Relaxed surfaces of Pd5B2 (C2/c)

Miller indices refer to the conventional cell with roughly a = 12.8 Å, b = 5.0 Å, c = 5.5 Å, beta = 97.0°. A slab's termination, or an adsorbate's site, needn't be the most stable one. Unless it was free, the lattice is the bulk crystal's, which may come from another functional.

A (100) slab with H added as an adsorbate (16 B, 1 H and 40 Pd atoms), relaxed in RPBE with the first 42 atoms held:
57
Lattice="5.5687 0 0 0 10.0384 0 0 0 27.2646" pbc="T T F"
Pd 1.343 4.637 5.91
Pd 4.128 5.401 5.91
Pd 2.191 2.118 7.162
Pd 4.939 3.048 7.194
B 2.976 4.147 7.234
B 0.192 5.891 7.234
Pd 2.155 6.99 7.194
Pd 4.975 7.92 7.162
B 0.338 1.27 7.614
B 3.122 8.769 7.614
Pd 4.144 0.4 8.351
Pd 1.36 9.638 8.351
Pd 1.42 4.633 8.656
Pd 4.204 5.406 8.656
Pd 0.564 2.059 9.655
Pd 3.376 2.844 9.655
Pd 0.592 7.194 9.655
Pd 3.349 7.979 9.655
B 1.741 3.53 10.864
B 4.526 6.508 10.864
B 4.503 1.512 10.965
B 1.718 8.526 10.965
Pd 2.592 0.44 11.087
Pd 5.392 4.559 11.124
Pd 2.608 5.48 11.124
Pd 5.376 9.598 11.087
Pd 0.593 2.168 12.382
Pd 3.377 2.852 12.382
Pd 0.593 7.186 12.382
Pd 3.377 7.87 12.382
Pd 1.362 4.559 13.64
Pd 4.146 5.48 13.64
Pd 4.162 0.44 13.678
Pd 1.377 9.598 13.678
B 2.251 1.512 13.799
B 5.035 8.526 13.799
B 5.012 3.53 13.9
B 2.228 6.508 13.9
Pd 0.621 2.059 15.11
Pd 3.378 2.844 15.109
Pd 0.594 7.194 15.109
Pd 3.405 7.979 15.11
Pd 2.57 5.442 16.148
Pd 5.354 4.609 16.183
Pd 2.566 0.4 16.349
Pd 5.369 9.625 16.364
B 0.828 1.239 17.145
B 3.636 3.755 17.065
B 0.847 6.309 17.055
B 3.607 8.826 17.144
Pd 4.542 1.953 17.704
Pd 1.73 3.01 17.669
Pd 4.524 7.079 17.684
Pd 1.781 8.086 17.817
Pd 3.958 4.623 18.819
Pd 1.187 5.511 18.862
H 1.923 7.046 19.25

A (100) slab with H added as an adsorbate (16 B, 1 H and 40 Pd atoms), relaxed in RPBE with the first 42 atoms held:
57
Lattice="5.5687 0 0 0 10.0384 0 0 0 27.2646" pbc="T T F"
Pd 1.343 4.637 5.91
Pd 4.128 5.401 5.91
Pd 2.191 2.118 7.162
Pd 4.939 3.048 7.194
B 2.976 4.147 7.234
B 0.192 5.891 7.234
Pd 2.155 6.99 7.194
Pd 4.975 7.92 7.162
B 0.338 1.27 7.614
B 3.122 8.769 7.614
Pd 4.144 0.4 8.351
Pd 1.36 9.638 8.351
Pd 1.42 4.633 8.656
Pd 4.204 5.406 8.656
Pd 0.564 2.059 9.655
Pd 3.376 2.844 9.655
Pd 0.592 7.194 9.655
Pd 3.349 7.979 9.655
B 1.741 3.53 10.864
B 4.526 6.508 10.864
B 4.503 1.512 10.965
B 1.718 8.526 10.965
Pd 2.592 0.44 11.087
Pd 5.392 4.559 11.124
Pd 2.608 5.48 11.124
Pd 5.376 9.598 11.087
Pd 0.593 2.168 12.382
Pd 3.377 2.852 12.382
Pd 0.593 7.186 12.382
Pd 3.377 7.87 12.382
Pd 1.362 4.559 13.64
Pd 4.146 5.48 13.64
Pd 4.162 0.44 13.678
Pd 1.377 9.598 13.678
B 2.251 1.512 13.799
B 5.035 8.526 13.799
B 5.012 3.53 13.9
B 2.228 6.508 13.9
Pd 0.621 2.059 15.11
Pd 3.378 2.844 15.109
Pd 0.594 7.194 15.109
Pd 3.405 7.979 15.11
Pd 5.325 4.641 16.104
Pd 2.542 5.411 16.105
Pd 2.615 0.409 16.348
Pd 5.385 9.655 16.357
B 3.634 8.804 17.133
B 0.869 1.239 17.171
B 3.761 4.171 17.524
B 0.988 5.939 17.509
Pd 1.864 3.074 17.608
Pd 4.597 7.028 17.563
Pd 1.775 7.969 17.596
Pd 4.546 2.143 17.657
H 0.693 1.722 18.427
Pd 5.4 4.692 18.842
Pd 2.615 5.462 18.851

A (100) slab (16 B and 40 Pd atoms), relaxed in RPBE with the first 42 atoms held:
56
Lattice="5.5687 0 0 0 10.0384 0 0 0 27.2646" pbc="T T F"
Pd 1.343 4.637 5.91
Pd 4.128 5.401 5.91
Pd 2.191 2.118 7.162
Pd 4.939 3.048 7.194
B 2.976 4.147 7.234
B 0.192 5.891 7.234
Pd 2.155 6.99 7.194
Pd 4.975 7.92 7.162
B 0.338 1.27 7.614
B 3.122 8.769 7.614
Pd 4.144 0.4 8.351
Pd 1.36 9.638 8.351
Pd 1.42 4.633 8.656
Pd 4.204 5.406 8.656
Pd 0.564 2.059 9.655
Pd 3.376 2.844 9.655
Pd 0.592 7.194 9.655
Pd 3.349 7.979 9.655
B 1.741 3.53 10.864
B 4.526 6.508 10.864
B 4.503 1.512 10.965
B 1.718 8.526 10.965
Pd 2.592 0.44 11.087
Pd 5.392 4.559 11.124
Pd 2.608 5.48 11.124
Pd 5.376 9.598 11.087
Pd 0.593 2.168 12.382
Pd 3.377 2.852 12.382
Pd 0.593 7.186 12.382
Pd 3.377 7.87 12.382
Pd 1.362 4.559 13.64
Pd 4.146 5.48 13.64
Pd 4.162 0.44 13.678
Pd 1.377 9.598 13.678
B 2.251 1.512 13.799
B 5.035 8.526 13.799
B 5.012 3.53 13.9
B 2.228 6.508 13.9
Pd 0.621 2.059 15.11
Pd 3.378 2.844 15.109
Pd 0.594 7.194 15.109
Pd 3.405 7.979 15.11
Pd 5.354 4.596 16.176
Pd 2.57 5.442 16.176
Pd 2.575 0.411 16.357
Pd 5.359 9.628 16.357
B 0.822 1.221 17.139
B 3.638 3.765 17.077
B 0.853 6.273 17.077
B 3.606 8.816 17.139
Pd 4.542 1.965 17.705
Pd 1.736 2.979 17.656
Pd 4.52 7.058 17.655
Pd 1.757 8.074 17.704
Pd 3.818 4.664 18.836
Pd 1.033 5.373 18.836
